Relaxed surfaces of TlCuHfS3 (Cmcm)

Miller indices refer to the conventional cell with roughly a = 3.7 Å, b = 14.1 Å, c = 9.8 Å. A slab's termination, or an adsorbate's site, needn't be the most stable one. Unless it was free, the lattice is the bulk crystal's, which may come from another functional.

A (010) slab (4 Cu, 4 Hf, 12 S and 4 Tl atoms), relaxed in r2SCAN:
24
Lattice="3.7038 0 0 0 9.7604 0 0 0 29.469" pbc="T T F"
Tl 0 2.44 7.956
S 1.852 0.458 9.458
S 1.852 4.422 9.458
S 0 7.32 10.322
Cu 1.852 2.44 10.587
Hf 0 4.937 11.195
Hf 0 9.703 11.195
Cu 1.852 7.32 11.719
S 0 2.44 12.003
S 1.852 5.36 12.9
S 1.852 9.281 12.9
Tl 1.852 2.44 14.566
Tl 0 7.32 14.903
S 0 0.48 16.569
S 0 4.401 16.569
S 1.852 7.32 17.466
Cu 0 2.44 17.75
Hf 1.852 0.057 18.274
Hf 1.852 4.823 18.274
Cu 0 7.32 18.882
S 1.852 2.44 19.147
S 0 5.338 20.011
S 0 9.302 20.011
Tl 1.852 7.32 21.513

A (010) slab (4 Cu, 4 Hf, 12 S and 4 Tl atoms), relaxed in r2SCAN:
24
Lattice="3.7038 0 0 0 9.7604 0 0 0 29.0251" pbc="T T F"
Tl 0 7.32 7.896
S 0 0.458 9.232
S 0 4.423 9.232
S 1.852 7.32 10.131
Cu 0 2.44 10.335
Hf 1.852 0.054 10.927
Hf 1.852 4.826 10.927
Cu 0 7.32 11.592
S 1.852 2.44 11.774
S 0 5.339 12.664
S 0 9.302 12.664
Tl 0 2.44 14.442
Tl 1.852 7.32 14.584
S 1.852 0.459 16.361
S 1.852 4.421 16.361
S 0 7.32 17.252
Cu 1.852 2.44 17.433
Hf 0 4.934 18.099
Hf 0 9.706 18.099
Cu 1.852 7.32 18.69
S 0 2.44 18.894
S 1.852 5.338 19.793
S 1.852 9.303 19.793
Tl 1.852 2.44 21.129

A (010) slab (8 Cu, 8 Hf, 24 S and 8 Tl atoms), relaxed in r2SCAN:
48
Lattice="7.4076 0 0 0 9.7604 0 0 0 29.469" pbc="T T F"
Tl 7.326 2.44 7.9
Tl 1.838 7.32 8.091
S 1.837 0.47 9.45
S 5.575 0.466 9.467
S 1.837 4.41 9.45
S 5.575 4.414 9.467
S 3.72 7.32 10.31
S 7.402 7.32 10.344
Cu 1.845 2.44 10.595
Cu 5.554 2.44 10.58
Hf 3.712 0.007 11.157
Hf 3.712 4.874 11.157
Hf 7.405 4.886 11.189
Hf 7.405 9.755 11.189
Cu 1.871 7.32 11.736
Cu 5.551 7.32 11.744
S 0.002 2.44 12.027
S 3.701 2.44 11.993
S 1.869 5.352 12.891
S 5.542 5.362 12.891
S 1.869 9.288 12.891
S 5.542 9.279 12.891
Tl 1.849 2.44 14.605
Tl 5.559 2.44 14.642
Tl 3.701 7.32 14.827
Tl 0.002 7.32 14.864
S 3.718 0.481 16.578
S 7.391 0.472 16.578
S 3.718 4.399 16.578
S 7.391 4.408 16.578
S 1.85 7.32 17.442
S 5.559 7.32 17.476
Cu 3.709 2.44 17.725
Cu 7.389 2.44 17.733
Hf 1.854 0.006 18.28
Hf 1.854 4.875 18.28
Hf 5.548 4.887 18.312
Hf 5.548 9.754 18.312
Cu 0.007 7.32 18.874
Cu 3.705 7.32 18.889
S 1.858 2.44 19.125
S 5.539 2.44 19.159
S 3.685 5.346 20.002
S 0.015 5.35 20.019
S 0.015 9.29 20.019
S 3.685 9.295 20.002
Tl 0.014 2.44 21.378
Tl 1.933 7.32 21.569
